Relaxed point defects in TaSi4N7 (F-43m)

Each is one defect in a periodic cell, named by the atoms that it adds and removes. Nearby atoms may have rearranged, and its site needn't be the most stable one. Unless it was free, the lattice is the bulk crystal's, which may come from another functional.

Ta in place of one Si atom (N42Si23Ta7, charge +1), loosely relaxed in r2SCAN:
72
Lattice="8.1596 4.0798 -4.0798 4.0798 -8.1596 -4.0798 -4.0798 -4.0798 -8.1596" pbc="T T T"
Si 5.044 -3.097 -13.232
Ta 4.092 -8.151 -12.3
N 8.162 -6.175 -12.27
N 4.056 -2.101 -12.253
N 1.995 -8.193 -12.219
N 6.16 -8.169 -12.217
N 4.08 -6.076 -12.236
N 6.053 -4.077 -12.239
Ta 8.082 -4.072 -12.232
Si 0.911 -9.203 -11.326
Si 7.188 -7.175 -11.251
Si 5.049 -5.062 -11.241
Si 3.098 -3.107 -11.247
N 1.872 -10.367 -10.36
N 0.004 -8.2 -10.254
N 4.206 -8.031 -10.163
N 6.155 -6.085 -10.193
N 4.08 -4.077 -10.231
N 8.163 -4.068 -10.165
N 2.023 -2.054 -10.187
N 4.008 -0.063 -10.171
N 0.018 -4.087 -10.142
Ta 3.047 -9.172 -9.199
Si -0.956 -5.093 -9.156
Si 9.154 -3.101 -9.153
Si 4.989 0.913 -9.193
Si 5.14 -7.106 -9.078
Si 7.196 -5.039 -9.137
Si 0.97 -3.1 -9.122
Si 3.068 -1.01 -9.119
N 0.019 -6.086 -8.163
N 8.163 -6.067 -8.16
N -2.017 -4.157 -8.21
N 6.177 -4.064 -8.159
N 10.148 -4.096 -8.18
N 8.174 -2.096 -8.159
Ta 8.166 -0.067 -8.157
N 6.069 0.011 -8.193
N 4.126 -6.128 -8.114
N 1.998 -4.062 -8.138
Ta 4.085 -4.045 -8.142
N -0.037 -2.092 -8.138
N 4.084 -1.981 -8.141
N 2.066 -8.04 -8.047
Si 0.978 -5.054 -7.179
Si 9.148 -5.068 -7.187
Si -1.044 -3.172 -7.24
Si 7.18 -3.095 -7.177
Si 5.069 -0.964 -7.173
Si 3.151 -7.108 -7.118
N 4.106 -8.141 -6.154
N -0.038 -4.084 -6.175
N 8.177 -4.071 -6.173
N 4.096 0.015 -6.159
N 2.034 -6.083 -6.107
N 4.085 -4.054 -6.06
N 6.128 -2.036 -6.113
N 8.153 -0.012 -6.084
Si 3.073 -5.027 -5.077
Si 7.182 -0.982 -5.056
Si 5.071 -3.095 -5.039
N 4.01 -6.096 -4.14
N 2.075 -4.055 -4.083
N 4.097 -2.083 -4.058
Ta 4.117 0.006 -4.071
N 6.176 -0.008 -4.072
Ta 8.135 4.05 -4.088
N 0.115 -2.004 -3.984
N 2.037 0.035 -4.042
Si 3.109 -3.102 -3.098
Si 1.052 -0.934 -3.046
N 2.068 -2.056 -2.028

Si in place of one N atom (N41Si25Ta6, charge +1), loosely relaxed in r2SCAN:
72
Lattice="8.1596 4.0798 -4.0798 4.0798 -8.1596 -4.0798 -4.0798 -4.0798 -8.1596" pbc="T T T"
Si 5.028 -3.066 -13.223
N 6.169 -8.165 -12.269
N 2.001 -8.14 -12.265
N 8.149 -6.171 -12.261
N 4.116 -6.075 -12.252
Ta 8.184 -4.151 -12.269
N 3.909 -2.111 -12.3
Ta 4.065 -8.157 -12.238
N 6.085 -4.004 -12.233
Si 1.037 -9.15 -11.267
Si 7.168 -7.194 -11.276
Si 5.074 -5.039 -11.279
Si 3.026 -3.15 -11.263
Si 6.346 -1.247 -11.083
N 4.08 -4.069 -10.271
N 2.068 -10.166 -10.161
N 0.081 -8.139 -10.229
N 4.067 -8.144 -10.161
N 6.124 -6.113 -10.224
N 8.155 -4.075 -10.171
N 2.003 -2.055 -10.209
N 4.082 -0.001 -10.2
N -0.12 -4.048 -10.138
Si 5.059 -7.165 -9.163
Si 7.183 -5.066 -9.159
Si 9.101 -3.066 -9.176
Si 3.092 -0.994 -9.159
Si 5.078 0.979 -9.168
Si 3.097 -9.105 -9.124
Si -1.123 -5.016 -9.144
Si 0.925 -3.11 -9.147
N 2.01 -4.097 -8.254
N 4.106 -6.154 -8.164
N 8.157 -6.087 -8.186
Ta 4.109 -4.066 -8.186
N 6.17 -4.081 -8.182
N 10.106 -4.076 -8.176
Ta 12.04 -4.128 -8.22
N 8.146 -2.075 -8.172
N 4.09 -1.989 -8.18
N 6.098 0.004 -8.196
N 2.091 -8.113 -8.132
N -0.013 -2.093 -8.128
N -0.118 -5.963 -7.99
Si 3.141 -7.155 -7.175
Si 9.092 -5.09 -7.174
Si 1.089 -4.998 -7.157
Si 7.174 -3.098 -7.193
Si 5.079 -0.97 -7.207
Si -0.836 -3.121 -7.007
N 4.14 -8.147 -6.162
N 8.148 -4.084 -6.179
N 4.091 0.003 -6.19
N 2.083 -6.129 -6.11
N 4.066 -4.087 -6.086
N 6.114 -2.044 -6.137
N 0.33 -3.958 -6.027
N 8.143 -0.011 -6.039
Si 5.047 -3.098 -5.083
Si 3.15 -5.09 -5.038
Si 7.169 -1.008 -5.049
N 4.171 -6.124 -4.086
N 4.057 -2.104 -4.096
N -0.029 -1.974 -4.063
N 1.987 -0.006 -4.122
Ta 4.048 -0.036 -4.116
N 2.153 -4.186 -3.984
Ta 0.072 -4.055 -4.014
N 6.116 -0.086 -4.05
Si 3.123 -3.124 -3.082
Si 1 -0.995 -3.132
N 2.02 -2.086 -2.11

Si in place of one N atom (N41Si25Ta6, charge +3), loosely relaxed in r2SCAN:
72
Lattice="8.1596 4.0798 -4.0798 4.0798 -8.1596 -4.0798 -4.0798 -4.0798 -8.1596" pbc="T T T"
Si 5.082 -3.121 -13.196
N 2.017 -8.204 -12.196
Ta 4.102 -8.171 -12.172
N 6.188 -8.191 -12.212
N 8.174 -6.195 -12.22
N 4.093 -6.106 -12.214
N 6.085 -4.11 -12.217
Ta 8.143 -4.125 -12.246
N 4.12 -2.089 -12.2
Si 5.09 -5.109 -11.251
Si 3.107 -3.114 -11.254
Si 0.999 -9.185 -11.215
Si 7.201 -7.208 -11.234
N 2.053 -10.245 -10.182
N 0.014 -8.193 -10.221
N 6.13 -6.158 -10.168
N 4.101 -4.112 -10.234
N 2.054 -2.069 -10.17
N 4.121 -0.042 -10.151
N 4.077 -8.156 -10.103
N -0.001 -4.105 -10.126
N 8.113 -4.103 -10.117
Si 3.114 -9.176 -9.112
Si 5.103 -7.239 -9.115
Si 7.203 -5.124 -9.123
Si -0.962 -5.049 -9.067
Si 0.965 -3.119 -9.118
Si 9.073 -3.108 -9.132
Si 3.108 -0.987 -9.126
Si 5.081 0.955 -9.12
Ta 3.952 -3.98 -8.263
N 2.107 -8.168 -8.138
N -0.017 -6.107 -8.108
N 8.168 -6.124 -8.128
N 1.984 -4.118 -8.119
N 10.097 -4.111 -8.131
Ta 12.011 -4.122 -8.121
N -0.002 -2.111 -8.133
N 8.117 -2.122 -8.135
N 4.103 -2.006 -8.126
N 6.086 -0.023 -8.128
Ta 8.144 0.007 -8.116
N 4.231 -6.176 -7.98
N 6.14 -4.266 -7.972
Si -0.967 -3.177 -7.192
Si 3.093 -7.241 -7.12
Si 0.964 -5.108 -7.129
Si 9.101 -5.121 -7.118
Si 7.205 -3.117 -7.115
Si 5.092 -0.989 -7.131
Si 5.603 -5.625 -6.615
N 4.102 -8.204 -6.094
N 2.04 -6.164 -6.076
N 4.239 -4.267 -6.065
N -0.019 -4.132 -6.13
N 8.17 -4.111 -6.115
N 6.131 -2.073 -6.081
N 4.095 -0.026 -6.133
N 8.176 -0.021 -6.046
Si 3.095 -5.123 -5.001
Si 5.103 -3.125 -5.001
Si 7.202 -1.005 -5.032
N 2.111 -4.103 -4.075
N 4.081 -2.136 -4.081
Ta 4.101 -0.066 -4.072
N 6.188 -0.027 -4.051
N 4.103 -6.147 -4.036
N 0.015 -2.02 -4.044
N 2.017 -0.046 -4.039
Si 3.112 -3.128 -3.067
Si 1 -1.024 -3.055
N 2.058 -2.055 -1.992

Si in place of one N atom (N41Si25Ta6, charge +5), loosely relaxed in r2SCAN:
72
Lattice="8.1596 4.0798 -4.0798 4.0798 -8.1596 -4.0798 -4.0798 -4.0798 -8.1596" pbc="T T T"
Si 5.08 -3.042 -13.139
N 6.149 -8.145 -12.364
Ta 4.065 -8.103 -12.285
N 8.149 -6.181 -12.286
N 4.132 -6.033 -12.275
N 2.008 -8.114 -12.246
N 4.06 -2.028 -12.221
N 6.105 -3.846 -11.828
Si 1.016 -9.112 -11.286
Si 7.121 -7.212 -11.317
Si 3.012 -3.084 -11.311
Si 4.966 -5.076 -11.162
Si 6.9 -2.905 -10.371
N 0.005 -8.113 -10.255
N 3.917 -4.087 -10.252
N 2.049 -10.164 -10.214
N 4.12 -8.153 -10.198
N 6.115 -6.152 -10.232
N 8.212 -4.103 -10.199
N 1.988 -2.03 -10.227
N 4.16 -0.033 -10.197
N -0.024 -4.181 -10.094
Si 3.162 -9.119 -9.185
Si 5.095 -7.205 -9.152
Si 7.211 -5.189 -9.182
Si 0.941 -3.109 -9.174
Si 9.233 -3.083 -9.174
Si 3.105 -0.999 -9.189
Si 5.113 0.958 -9.174
Si -1.061 -4.963 -8.994
N 6.183 -3.849 -8.65
N 7.999 -2.052 -8.544
Ta 0.21 -8.332 -8.33
N -0.039 -2.04 -8.262
N 2.146 -8.1 -8.175
N 4.158 -6.128 -8.185
N 1.922 -4.117 -8.159
Ta 3.935 -4.061 -8.198
N 4.08 -1.993 -8.185
N 8.115 -6.088 -8.118
N 10.106 -4.055 -8.107
Ta 12.042 -4.043 -8.142
N 6.097 0.027 -8.131
N -0.296 -6.077 -7.696
Si 7.114 -3.016 -7.351
Si 3.182 -7.102 -7.181
Si -0.946 -3.031 -7.226
Si 5.033 -0.952 -7.187
Si 9.038 -5.055 -7.14
Si 0.972 -4.972 -7.044
N 8.032 -3.976 -6.289
N 6.126 -2.006 -6.191
N 4.016 0.009 -6.193
N 4.109 -8.094 -6.114
N 2.091 -6.088 -6.115
N 4.134 -4.082 -6.126
N 0.009 -3.915 -6.124
N 8.305 -0.016 -6.033
Si 3.156 -5.023 -5.065
Si 5.092 -3.083 -5.109
Si 7.201 -0.964 -5.099
N 6.138 0.024 -4.18
N 4.115 -6.07 -4.069
N 2.103 -4.072 -4.082
N 4.086 -2.094 -4.117
Ta 4.054 -0.081 -4.126
N 2.001 -0.016 -4.062
Ta 0.026 -3.915 -4.032
N -0.008 -1.931 -4.022
Si 3.091 -3.045 -3.105
Si 0.998 -0.937 -3.032
N 2.047 -2.012 -1.957

Si in place of one N atom (N41Si25Ta6, charge -1), loosely relaxed in r2SCAN:
72
Lattice="8.1596 4.0798 -4.0798 4.0798 -8.1596 -4.0798 -4.0798 -4.0798 -8.1596" pbc="T T T"
Si 5.06 -3.064 -13.211
N 3.981 -2.089 -12.27
Ta 4.071 -8.173 -12.217
N 6.144 -8.177 -12.193
N 2.001 -8.117 -12.243
N 8.173 -6.195 -12.242
N 4.105 -6.07 -12.242
N 6.097 -4.051 -12.241
Si 7.191 -7.186 -11.259
Si 5.077 -5.043 -11.278
Si 3.054 -3.108 -11.269
Si 5.867 -0.94 -11.3
Si 1.054 -9.122 -11.236
N 4.082 -4.067 -10.269
N 2.066 -10.157 -10.154
N 0.049 -8.168 -10.238
N 6.121 -6.114 -10.208
N -0.041 -4.108 -10.155
N 8.147 -4.09 -10.151
N 1.994 -2.055 -10.188
N 3.982 0.026 -10.154
N 4.059 -8.158 -10.137
Si 5.054 -7.172 -9.155
Si 9.101 -3.09 -9.153
Si 5.061 0.968 -9.179
Si 3.113 -9.158 -9.106
Si 7.172 -5.065 -9.142
Si 0.915 -3.116 -9.127
Si 3.054 -0.974 -9.135
Si -0.936 -5.127 -9.037
Ta 0.025 -8.176 -8.176
N 0.23 -6.16 -8.195
N 4.082 -6.152 -8.175
N 6.162 -4.079 -8.164
N 2.019 -4.047 -8.196
Ta 4.085 -4.048 -8.194
N 8.147 -2.092 -8.152
N 4.082 -1.974 -8.175
N 6.097 -0.002 -8.192
N 2.132 -8.225 -8.08
N 8.124 -6.093 -8.149
N 10.069 -4.1 -8.142
N -0.042 -2.088 -8.136
Si 3.127 -7.176 -7.196
Si 1.062 -5.053 -7.19
Si 9.082 -5.092 -7.151
Si 7.172 -3.101 -7.177
Si 5.078 -0.965 -7.2
Si -0.937 -3.204 -7.116
N 4.178 -8.135 -6.207
N 4.105 -0.001 -6.173
N 2.092 -6.141 -6.101
N 4.081 -4.067 -6.09
N 8.124 -4.093 -6.15
N 0.23 -4.047 -6.084
N 6.12 -2.034 -6.128
N 8.172 -0.002 -6.049
Si 3.127 -5.046 -5.066
Si 5.054 -3.087 -5.07
Si 7.19 -0.984 -5.056
Ta 3.894 -8.004 -4.238
N 4.177 -6.035 -4.106
Ta 0.025 -4.068 -4.067
N 4.059 -2.105 -4.084
N 0.049 -2.005 -4.074
N 6.144 -0.05 -4.066
N 2.001 0.001 -4.125
Ta 4.07 -0.025 -4.069
N 2.131 -4.162 -4.017
Si 3.113 -3.136 -3.085
Si 1.054 -1.006 -3.12
N 2.066 -2.088 -2.084

Si in place of one N atom (N41Si25Ta6, charge -3), loosely relaxed in r2SCAN:
72
Lattice="8.1596 4.0798 -4.0798 4.0798 -8.1596 -4.0798 -4.0798 -4.0798 -8.1596" pbc="T T T"
Si 5.059 -3.07 -13.229
N 3.948 -2.137 -12.311
Ta 4.075 -8.179 -12.214
N 6.139 -8.191 -12.171
N 1.993 -8.111 -12.23
N 8.168 -6.2 -12.216
N 4.11 -6.06 -12.233
N 6.098 -4.046 -12.242
Si 7.19 -7.194 -11.252
Si 5.087 -5.035 -11.277
Si 3.049 -3.11 -11.262
Si 5.815 -0.941 -11.296
Si 1.045 -9.128 -11.222
N 0.018 -8.172 -10.252
N 4.095 -4.064 -10.269
N 6.125 -6.115 -10.203
N -0.058 -4.103 -10.198
N 8.155 -4.082 -10.153
N 1.998 -2.057 -10.185
N 2.022 -10.12 -10.118
N 4.049 -8.148 -10.128
N 3.956 0.064 -10.105
Si 9.129 -3.081 -9.162
Si 5.061 0.987 -9.172
Si 3.086 -9.155 -9.11
Si 5.055 -7.176 -9.15
Si 7.193 -5.063 -9.146
Si 0.855 -3.179 -9.064
Si 3.051 -0.982 -9.131
Si -0.88 -5.042 -8.946
Ta 0.031 -8.183 -8.184
N 0.262 -6.207 -8.245
N 4.094 -6.156 -8.163
N 8.142 -6.089 -8.155
Ta 4.103 -4.061 -8.182
N 6.194 -4.076 -8.167
N 2.088 -4.028 -8.216
N 8.155 -2.09 -8.162
N 4.096 -1.974 -8.177
N 6.099 0.001 -8.194
N 2.13 -8.207 -8.075
N 10.083 -4.093 -8.148
N -0.058 -2.044 -8.141
Si 0.97 -4.966 -7.279
Si 3.115 -7.166 -7.176
Si 9.113 -5.091 -7.151
Si -0.878 -3.296 -7.2
Si 7.192 -3.096 -7.18
Si 5.088 -0.965 -7.207
N 4.17 -8.139 -6.22
N 8.14 -4.088 -6.154
N 4.109 -0.01 -6.182
N 2.083 -6.131 -6.111
N 4.092 -4.078 -6.086
N 6.124 -2.041 -6.128
N 0.267 -3.997 -6.038
N 8.17 -0.028 -6.042
Si 3.115 -5.067 -5.075
Si 5.054 -3.093 -5.066
Si 7.19 -0.992 -5.05
Ta 3.944 -8.018 -4.227
N 4.169 -6.024 -4.102
Ta 0.032 -4.059 -4.058
N 4.048 -2.115 -4.094
N 0.018 -1.99 -4.071
N 6.14 -0.073 -4.053
N 1.994 -0.012 -4.132
Ta 4.076 -0.029 -4.062
N 2.13 -4.167 -4.034
Si 3.086 -3.133 -3.086
Si 1.045 -1.021 -3.115
N 2.02 -2.125 -2.122

Si in place of one N atom (N41Si25Ta6, charge +2, atomic moments summing to 0.5 μB), loosely relaxed in r2SCAN:
72
Lattice="8.1596 4.0798 -4.0798 4.0798 -8.1596 -4.0798 -4.0798 -4.0798 -8.1596" pbc="T T T"
Si 5.039 -3.038 -13.247
N 2.013 -8.131 -12.267
Ta 4.102 -8.127 -12.265
N 6.189 -8.117 -12.289
N 8.179 -6.168 -12.271
N 4.128 -6.034 -12.267
N 4.034 -2.067 -12.25
N 6.1 -3.905 -12.103
Si 1.033 -9.158 -11.318
Si 7.181 -7.175 -11.269
Si 3.068 -3.105 -11.258
Si 5.037 -5.048 -11.24
Si 6.643 -2.565 -10.762
N 0.035 -8.158 -10.287
N 2.076 -10.208 -10.236
N 4.087 -8.132 -10.176
N 6.121 -6.097 -10.216
N 4.069 -4.06 -10.243
N 7.999 -3.91 -10.193
N 2.027 -2.032 -10.221
N 4.11 -0.006 -10.207
N -0.118 -4.034 -10.132
Si 3.144 -9.139 -9.178
Si 5.061 -7.163 -9.154
Si 0.947 -3.101 -9.161
Si 3.105 -0.974 -9.165
Si 5.101 0.953 -9.187
Si 7.141 -5.058 -9.122
Si 9.127 -3.036 -9.144
Si -1.168 -4.817 -8.978
Ta 0.138 -8.269 -8.328
N 2.112 -8.14 -8.174
N 4.093 -6.144 -8.172
N 8.169 -6.048 -8.216
N 1.964 -4.128 -8.228
N 6.15 -4.06 -8.153
N 10.116 -4.093 -8.226
Ta 12.099 -4.098 -8.206
N 0.071 -2.012 -8.157
N 4.066 -1.985 -8.165
N 6.085 0.001 -8.165
Ta 4.062 -4.056 -8.145
N 8.163 -2.063 -8.143
N -0.205 -6.064 -7.993
Si 3.128 -7.141 -7.188
Si 9.109 -5.071 -7.188
Si 0.978 -5.019 -7.176
Si -0.836 -3.092 -7.194
Si 7.172 -3.081 -7.174
Si 5.054 -0.968 -7.185
N 4.094 -8.14 -6.175
N 8.167 -4.065 -6.187
N 4.078 0.016 -6.174
N 2.043 -6.108 -6.132
N 4.065 -4.058 -6.078
N 0.085 -4.034 -6.098
N 6.118 -2.022 -6.122
N 8.179 0.003 -6.042
Si 3.112 -5.051 -5.059
Si 5.058 -3.08 -5.071
Si 7.168 -0.965 -5.049
N 4.13 -6.098 -4.118
N 4.077 -2.074 -4.086
N -0.001 -1.975 -4.08
N 1.99 0.015 -4.098
Ta 4.044 -0.023 -4.083
N 6.142 -0.007 -4.065
N 2.11 -4.103 -4.046
Ta 0.019 -4.046 -4.033
Si 3.091 -3.063 -3.098
Si 0.996 -0.974 -3.106
N 2.019 -2.036 -2.058

Si in place of one N atom (N41Si25Ta6, charge +4, atomic moments summing to 0.6 μB), loosely relaxed in r2SCAN:
72
Lattice="8.1596 4.0798 -4.0798 4.0798 -8.1596 -4.0798 -4.0798 -4.0798 -8.1596" pbc="T T T"
Si 5.086 -3.125 -13.197
Ta 8.144 -4.129 -12.252
N 2.02 -8.217 -12.205
Ta 4.103 -8.172 -12.167
N 6.185 -8.186 -12.212
N 8.179 -6.194 -12.217
N 4.091 -6.113 -12.215
N 6.089 -4.115 -12.217
N 4.124 -2.089 -12.204
Si 5.096 -5.117 -11.263
Si 3.101 -3.107 -11.271
Si 1.008 -9.191 -11.211
Si 7.206 -7.209 -11.237
N 2.061 -10.248 -10.177
N 0.022 -8.2 -10.221
N 6.131 -6.161 -10.17
N 4.101 -4.112 -10.246
N 2.056 -2.072 -10.168
N 4.126 -0.037 -10.151
N 4.076 -8.152 -10.099
N -0.013 -4.105 -10.123
N 8.111 -4.105 -10.113
Si 3.116 -9.177 -9.106
Si 5.119 -7.253 -9.126
Si -0.968 -5.057 -9.058
Si 7.217 -5.141 -9.135
Si 0.95 -3.116 -9.125
Si 9.071 -3.113 -9.126
Si 3.101 -0.969 -9.133
Si 5.087 0.957 -9.115
Ta 3.897 -3.92 -8.322
N 2.117 -8.165 -8.131
N -0.015 -6.113 -8.106
N 8.155 -6.127 -8.11
N 1.973 -4.122 -8.12
N 10.101 -4.113 -8.126
Ta 12.017 -4.13 -8.111
N -0.011 -2.116 -8.133
N 8.112 -2.127 -8.134
N 4.101 -1.994 -8.127
N 6.089 -0.023 -8.126
Ta 8.145 0.012 -8.111
N 4.264 -6.176 -7.948
N 6.138 -4.29 -7.949
Si -0.966 -3.182 -7.182
Si 3.089 -7.257 -7.098
Si 0.956 -5.121 -7.12
Si 9.103 -5.123 -7.117
Si 7.218 -3.105 -7.098
Si 5.097 -0.977 -7.123
Si 5.472 -5.496 -6.745
N 4.133 -8.188 -6.087
N 2.042 -6.169 -6.07
N 4.265 -4.291 -6.065
N -0.015 -4.135 -6.127
N 8.155 -4.13 -6.112
N 6.131 -2.07 -6.079
N 4.091 -0.026 -6.127
N 8.179 -0.024 -6.046
Si 3.09 -5.142 -4.984
Si 5.12 -3.114 -4.986
Si 7.206 -1.003 -5.031
N 4.134 -6.153 -4.053
N 2.118 -4.109 -4.075
N 4.078 -2.141 -4.085
Ta 4.101 -0.073 -4.067
N 6.184 -0.028 -4.054
N 0.021 -2.019 -4.041
N 2.019 -0.035 -4.024
Si 3.117 -3.134 -3.062
Si 1.007 -1.029 -3.05
N 2.059 -2.063 -1.992

Si in place of one N atom (N41Si25Ta6, charge -2, atomic moments summing to 0.6 μB), loosely relaxed in r2SCAN:
72
Lattice="8.1596 4.0798 -4.0798 4.0798 -8.1596 -4.0798 -4.0798 -4.0798 -8.1596" pbc="T T T"
Si 5.088 -3.068 -13.216
N 8.167 -6.209 -12.26
Ta 4.065 -8.194 -12.222
N 6.156 -8.176 -12.221
N 2.001 -8.113 -12.238
N 4.102 -6.067 -12.243
N 6.101 -4.071 -12.243
N 4.079 -2.088 -12.184
Si 7.195 -7.193 -11.27
Si 5.079 -5.052 -11.279
Si 5.71 -0.979 -11.265
Si 1.048 -9.115 -11.223
Si 3.069 -3.114 -11.243
N 4.089 -4.087 -10.255
N 0.034 -8.157 -10.246
N 6.128 -6.119 -10.21
N -0.054 -4.112 -10.181
N 8.153 -4.09 -10.151
N 1.998 -2.064 -10.179
N 4.078 -0.058 -10.155
N 2.046 -10.14 -10.146
N 4.066 -8.152 -10.144
Si 5.058 -7.175 -9.157
Si 9.112 -3.084 -9.158
Si 5.088 0.973 -9.175
Si 3.105 -9.158 -9.124
Si 7.181 -5.062 -9.144
Si 0.871 -3.149 -9.095
Si 3.069 -0.999 -9.129
Si -0.939 -5.059 -8.941
Ta 0.027 -8.174 -8.183
N 0.228 -6.194 -8.217
N 4.09 -6.153 -8.175
Ta 4.081 -4.063 -8.179
N 6.171 -4.079 -8.163
N 2.033 -4.046 -8.198
N 8.154 -2.091 -8.152
N 4.09 -1.987 -8.157
N 6.101 0.001 -8.171
N 2.128 -8.208 -8.104
N 8.133 -6.087 -8.149
N 10.078 -4.096 -8.147
N -0.056 -2.063 -8.134
Si 3.111 -7.168 -7.202
Si 9.102 -5.091 -7.152
Si 0.987 -5.017 -7.227
Si -0.939 -3.303 -7.185
Si 7.181 -3.099 -7.18
Si 5.079 -0.964 -7.191
N 4.16 -8.144 -6.242
N 8.133 -4.094 -6.155
N 4.102 -0.001 -6.176
N 2.078 -6.128 -6.115
N 4.088 -4.064 -6.089
N 6.128 -2.032 -6.123
N 0.229 -4.027 -6.049
N 8.167 0.019 -6.034
Si 3.11 -5.038 -5.074
Si 5.058 -3.085 -5.067
Si 7.196 -0.972 -5.05
Ta 3.909 -7.961 -4.28
N 4.158 -5.999 -4.098
Ta 0.027 -4.06 -4.07
N 4.067 -2.098 -4.089
N 0.034 -1.997 -4.086
N 2.002 -0.004 -4.129
N 6.156 -0.021 -4.068
N 2.127 -4.137 -4.034
Ta 4.065 -0.02 -4.049
Si 3.105 -3.118 -3.084
Si 1.049 -1.019 -3.127
N 2.046 -2.096 -2.103
